Relaxed surfaces of La12Ni6Zn (Im-3)

Miller indices refer to the conventional cell with roughly a = 10.2 Å. A slab's termination, or an adsorbate's site, needn't be the most stable one. Unless it was free, the lattice is the bulk crystal's, which may come from another functional.

A (110) slab (48 La, 24 Ni and 4 Zn atoms), relaxed in r2SCAN:
76
Lattice="8.7954 0 0 -2.9318 16.5848 0 0 0 30.0028" pbc="T T F"
La 5.606 10.265 8.359
La 2.646 1.945 8.58
Zn -2.925 16.564 8.583
La -0.438 14.278 8.984
La 7.619 3.102 9.079
La 5.995 6.407 9.293
La 2.173 11.837 9.374
Ni 4.608 3.133 9.532
Ni -1.421 11.549 9.549
La 2.202 5.386 9.808
La 5.673 0.086 9.948
La 0.071 8.682 9.93
La 5.088 13.82 10.258
Ni -0.843 5.558 10.537
Ni 1.829 13.862 10.705
Ni 6.504 9.303 10.825
Ni 5.027 11.298 10.867
Ni 2.42 3.163 11.153
La 3.702 8.84 11.314
La 0.79 0.559 11.382
Ni 3.937 1.304 11.409
La 5.343 3.822 11.876
Ni 0.842 6.874 11.916
La -0.67 11.956 11.857
Ni 3.51 14.861 12.441
La 0.109 3.923 12.577
La 6.754 7.155 12.729
La 0.669 15.281 12.671
La 3.038 12.193 12.9
La 2.882 6.059 13.521
La 6.582 0.721 13.552
La 0.892 9.178 13.775
La 5.989 14.327 13.925
La 3.075 2.116 14.026
Ni 0.778 0.532 14.069
Ni 3.74 8.898 14.104
La 5.943 10.414 14.057
Zn 5.896 4.233 14.994
Zn -0.033 12.352 15.009
La -0.08 6.171 15.946
Ni 2.124 7.687 15.899
Ni 5.085 16.053 15.934
La 2.788 14.469 15.976
La -0.125 2.257 16.078
La 4.972 7.407 16.228
La 2.981 10.526 16.482
La -0.718 15.863 16.451
La 2.825 4.392 17.103
La 5.195 1.304 17.332
La -0.89 9.43 17.274
La 5.755 12.661 17.425
Ni 2.353 1.724 17.562
La 6.534 4.629 18.146
Ni 5.022 9.711 18.087
La 0.521 12.762 18.127
Ni 1.926 15.281 18.594
La 5.074 16.026 18.621
La 2.161 7.745 18.689
Ni 3.443 13.422 18.85
Ni 0.836 5.287 19.136
Ni -0.64 7.281 19.178
Ni 4.035 2.722 19.297
Ni 6.707 11.027 19.466
La 0.776 2.765 19.745
La 5.793 7.903 20.073
La 0.19 16.499 20.055
La 3.662 11.198 20.195
Ni 7.284 5.036 20.454
Ni 1.256 13.452 20.471
La 3.691 4.748 20.629
La -0.131 10.178 20.71
La -1.755 13.483 20.924
La 6.302 2.307 21.019
Zn 8.789 0.02 21.42
La 3.218 14.64 21.423
La 0.258 6.32 21.644

A (110) slab (24 La, 12 Ni and 2 Zn atoms), relaxed in r2SCAN with the first 14 atoms held:
38
Lattice="8.7954 0 0 -2.9318 8.2924 0 0 0 29.0935" pbc="T T F"
Ni -0.743 6.744 12.32
La 0.049 3.92 12.778
La 2.184 6.94 12.778
La 2.184 0.824 13.694
La 5.814 5.958 13.694
Ni 8.053 0.525 14.092
La 5.814 2.108 14.086
Zn 2.932 4.146 15.001
La 0.049 6.185 15.917
Ni -2.189 7.767 15.911
La 0.049 2.334 16.309
La 3.679 7.468 16.309
La 3.679 1.353 17.224
La 5.814 4.373 17.224
Zn 8.775 0.014 8.588
La 6.121 1.891 8.61
La 1.103 3.204 9.212
La 3.211 6.185 9.212
Ni 4.243 3.219 9.533
La 3.018 0.139 10.015
La 6.738 5.401 10.015
Ni 1.012 5.504 10.606
Ni 5.076 1.133 11.269
Ni 6.487 3.129 11.269
La 8.041 0.534 11.427
La 3.591 3.68 11.903
Ni 6.654 1.514 17.805
La 2.19 4.67 18.427
La -2.228 7.795 18.594
Ni -0.847 5.224 18.767
Ni 0.656 7.35 18.767
Ni 5.059 2.642 19.465
La -0.752 2.832 20.015
La 2.943 8.058 20.015
La 2.909 1.875 20.826
La 5.065 4.925 20.826
Ni 2.159 4.693 20.933
La -0.047 6.252 21.236

A (100) slab (36 La, 18 Ni and 3 Zn atoms), relaxed in r2SCAN:
57
Lattice="10.1561 0 0 0 10.1561 0 0 0 29.6647" pbc="T T F"
La 0 1.662 7.96
La 0 8.494 7.96
La 2.001 5.078 8.139
La 8.156 5.078 8.139
Ni 5.078 0 8.598
La 3.291 1.896 9.623
La 6.866 1.896 9.623
Ni 0 3.778 9.555
Ni 0 6.378 9.555
La 3.291 8.26 9.623
La 6.866 8.26 9.623
Ni 1.312 0 10.034
Ni 8.844 0 10.034
Zn 5.078 5.078 9.987
Ni 5.078 0 11.061
La 1.927 5.078 11.595
La 8.229 5.078 11.595
La 0 1.858 11.692
La 0 8.298 11.692
La 3.128 0 12.928
La 7.028 0 12.928
La 5.078 3.194 12.901
La 5.078 6.962 12.901
Ni 0 5.078 13.536
Zn 0 0 14.832
Ni 5.078 1.262 14.832
La 1.853 3.153 14.832
La 8.303 3.153 14.832
Ni 3.813 5.078 14.832
Ni 6.343 5.078 14.832
La 1.853 7.003 14.832
La 8.303 7.003 14.832
Ni 5.078 8.894 14.832
Ni 0 5.078 16.128
La 3.128 0 16.737
La 7.028 0 16.737
La 5.078 3.194 16.764
La 5.078 6.962 16.764
La 0 1.858 17.973
La 0 8.298 17.973
La 1.927 5.078 18.069
La 8.229 5.078 18.069
Ni 5.078 0 18.603
Ni 1.312 0 19.631
Ni 8.844 0 19.631
Zn 5.078 5.078 19.678
La 3.291 1.896 20.041
La 6.866 1.896 20.041
La 3.291 8.26 20.041
La 6.866 8.26 20.041
Ni 0 3.778 20.109
Ni 0 6.378 20.109
Ni 5.078 0 21.067
La 2.001 5.078 21.525
La 8.156 5.078 21.525
La 0 1.662 21.705
La 0 8.494 21.705

A (211) slab (36 La, 18 Ni and 3 Zn atoms), relaxed in r2SCAN with the first 23 atoms held:
57
Lattice="8.7954 0 0 0 14.3628 0 0 0 28.601" pbc="T T F"
La 8.746 1.308 11.966
La 2.981 13.448 12.193
La 2.883 8.097 12.262
La 5.913 5.874 12.489
Ni 2.189 2.681 12.752
La 5.116 2.223 12.948
Ni 3.674 10.772 13.277
La 6.611 13.055 13.476
La 0.747 10.712 13.772
Ni 0.743 13.453 13.775
La 5.913 9.404 14.074
Zn 0 7.181 14.3
La 2.883 4.958 14.527
Ni 8.053 0.909 14.826
La 8.048 3.651 14.829
La 2.184 1.308 15.125
Ni 5.121 3.591 15.324
La 3.679 12.14 15.653
Ni 6.606 11.682 15.849
La 2.883 8.489 16.112
La 5.913 6.266 16.339
La 5.814 0.915 16.408
La 0.049 13.055 16.635
La 5.846 8.411 8.075
La 0.133 6.249 8.308
Ni 8.159 9.627 8.847
La 2.227 9.402 8.936
La 3.69 5.686 9.414
La 6.827 3.457 9.623
Ni 0.879 3.711 9.611
Ni 6.7 6.237 9.693
La 2.971 2.028 9.988
La 0.02 12.211 10.25
Ni 4.928 8.188 10.483
La 5.095 11.052 10.646
Zn 5.846 0.11 10.675
La 8.051 8.58 11.1
Ni 2.091 10.709 11.222
Ni 3.599 4.464 11.707
La 0.68 5.099 11.728
La 8.115 9.264 16.873
Ni 5.196 9.899 16.894
Ni 6.704 3.653 17.379
La 0.744 5.783 17.501
Zn 2.949 14.253 17.926
La 3.7 3.311 17.955
Ni 3.867 6.175 18.118
La 8.776 2.152 18.351
La 5.824 12.335 18.613
Ni 2.096 8.126 18.908
Ni 7.917 10.652 18.99
La 1.968 10.906 18.978
La 5.106 8.677 19.187
La 6.568 4.961 19.665
Ni 0.637 4.736 19.754
La 8.663 8.114 20.293
La 2.949 5.952 20.526

A (111) slab (48 La, 24 Ni and 4 Zn atoms), relaxed in r2SCAN:
76
Lattice="14.3628 0 0 7.1814 12.4386 0 0 0 25.9302" pbc="T T F"
La 15.541 5.195 8.1
La 11.091 8.821 8.1
La 16.456 10.862 8.1
Ni 11.195 0.455 8.224
Ni 1.978 2.516 8.224
Ni 8.372 9.468 8.224
La 8.872 2.086 8.266
La 4.552 3.712 8.266
La 8.12 6.64 8.266
La 13.55 2.03 8.491
La 20.192 10.719 8.491
La 9.346 12.127 8.491
Zn 14.363 8.292 9.007
La 11.93 5.475 9.247
La 18.019 7.594 9.247
La 13.139 11.808 9.247
Ni 4.005 1.317 9.557
Ni 11.219 2.81 9.557
Ni 6.32 8.311 9.557
Ni 8.244 0.366 10.353
Ni 3.377 5.116 10.353
Ni 9.924 6.956 10.353
La 11.01 0.446 10.962
La 2.062 2.681 10.962
La 8.472 9.312 10.962
La 6.01 2.319 11.366
La 9.35 4.046 11.366
La 6.184 6.074 11.366
La 15.276 6.253 11.489
La 12.14 8.521 11.489
La 15.673 10.103 11.489
Zn 0 0 11.702
Ni 11.505 5.731 12.174
Ni 18.01 7.098 12.174
Ni 13.573 12.048 12.174
La 12.956 3.416 12.265
La 19.29 9.513 12.265
La 10.843 11.949 12.265
La 8.588 0.73 13.665
La 3.52 4.636 13.665
La 9.436 7.072 13.665
Ni 15.152 4.537 13.756
Ni 10.716 9.486 13.756
Ni 17.22 10.854 13.756
Zn 7.181 4.146 14.228
La 13.053 6.482 14.441
La 16.586 8.063 14.441
La 13.45 10.332 14.441
La 12.194 0.101 14.564
La 1.171 1.828 14.564
La 8.179 10.51 14.564
La 5.119 1.465 14.968
La 10.534 3.701 14.968
La 5.891 7.272 14.968
Ni 13.301 3.78 15.577
Ni 18.802 9.629 15.577
Ni 10.986 11.468 15.577
Ni 10.325 1.336 16.373
Ni 3.176 2.829 16.373
Ni 8.043 8.273 16.373
La 15.586 4.777 16.683
La 10.706 8.991 16.683
La 16.796 11.11 16.683
Zn 14.363 8.292 16.923
La 7.994 2.116 17.439
La 5.017 4.457 17.439
La 8.533 5.865 17.439
La 2.629 0.434 17.665
Ni 5.204 1.63 17.706
La 12.672 2.06 17.665
Ni 10.35 3.692 17.706
Ni 5.991 7.117 17.706
La 6.243 9.944 17.665
La 12.27 5.723 17.83
La 17.634 7.764 17.83
La 13.184 11.39 17.83

A (321) slab (48 La, 24 Ni and 4 Zn atoms), relaxed in r2SCAN with the first 27 atoms held:
76
Lattice="8.7954 0 0 -2.9318 21.9396 0 0 0 28.2686" pbc="T T F"
La -0.747 15.759 11.869
Ni 3.674 12.527 12.09
La 0.049 19.431 12.108
La 5.814 21.657 12.306
La 0.049 4.984 13.249
La 5.814 7.21 13.446
Ni 2.189 14.114 13.465
La 6.611 10.882 13.686
Ni 0.743 2.152 13.808
Ni 0.743 10.395 13.791
La 5.116 14.449 13.834
La 5.814 18.147 13.937
La 2.184 16.806 13.986
Zn 2.932 20.372 14.134
La 2.981 0.659 14.332
La 6.611 2 14.283
La 3.679 4.357 14.435
Ni -0.743 8.41 14.478
Ni -0.743 16.653 14.46
La 2.184 7.923 14.583
Ni 6.606 4.691 14.804
La 2.981 11.595 14.822
La -0.049 13.821 15.02
La 0.049 19.088 15.963
Ni 5.121 6.279 16.179
La 5.814 21.314 16.161
La 0.747 3.046 16.4
La 3.083 20.663 8.063
La 2.942 0.905 8.233
La 0.922 17.735 8.824
Ni 3.743 17.887 8.831
La 5.93 16.315 8.987
La -2.173 19.935 9.058
Ni 5.273 1.83 9.199
La 8.091 1.677 9.288
Zn -0.184 14.432 9.33
Ni 0.829 20.409 9.446
La 5.864 12.726 10.537
Ni 2.008 0.188 10.569
La 2.884 15.029 10.681
La 5.849 4.152 11.105
Ni -2.284 18.282 11.121
La 3.603 18.83 11.199
La 5.117 0.423 11.27
La 2.147 2.93 11.302
Ni 6.603 9.978 11.346
La 3.804 9.756 11.519
La 0.027 8.336 11.656
La 0.774 12.091 11.682
Ni 7.923 2.474 11.787
Ni 5.038 16.306 11.772
Zn 2.892 6.275 11.933
Zn 5.898 12.538 16.335
La -0.778 6.74 16.536
Ni 0.878 16.333 16.472
Ni 3.64 2.627 16.618
La -0.012 10.456 16.606
La 5.015 9.07 16.757
Ni 2.237 8.849 16.923
La 6.644 15.875 16.952
La 3.654 18.399 16.991
La 2.219 21.931 17.07
Ni 2.206 0.587 17.226
La 2.962 14.66 17.158
La 5.88 3.762 17.59
Ni -2.05 18.63 17.646
La 2.992 6.04 17.68
Ni 5.004 20.322 18.818
La 0.681 17.107 18.967
Ni 3.488 17.014 19.087
La -0.773 20.787 19.226
La 2.885 2.461 19.337
La 7.866 0.978 19.414
Ni 5.025 0.859 19.463
La 5.862 17.876 20.002
La 2.752 20.034 20.219
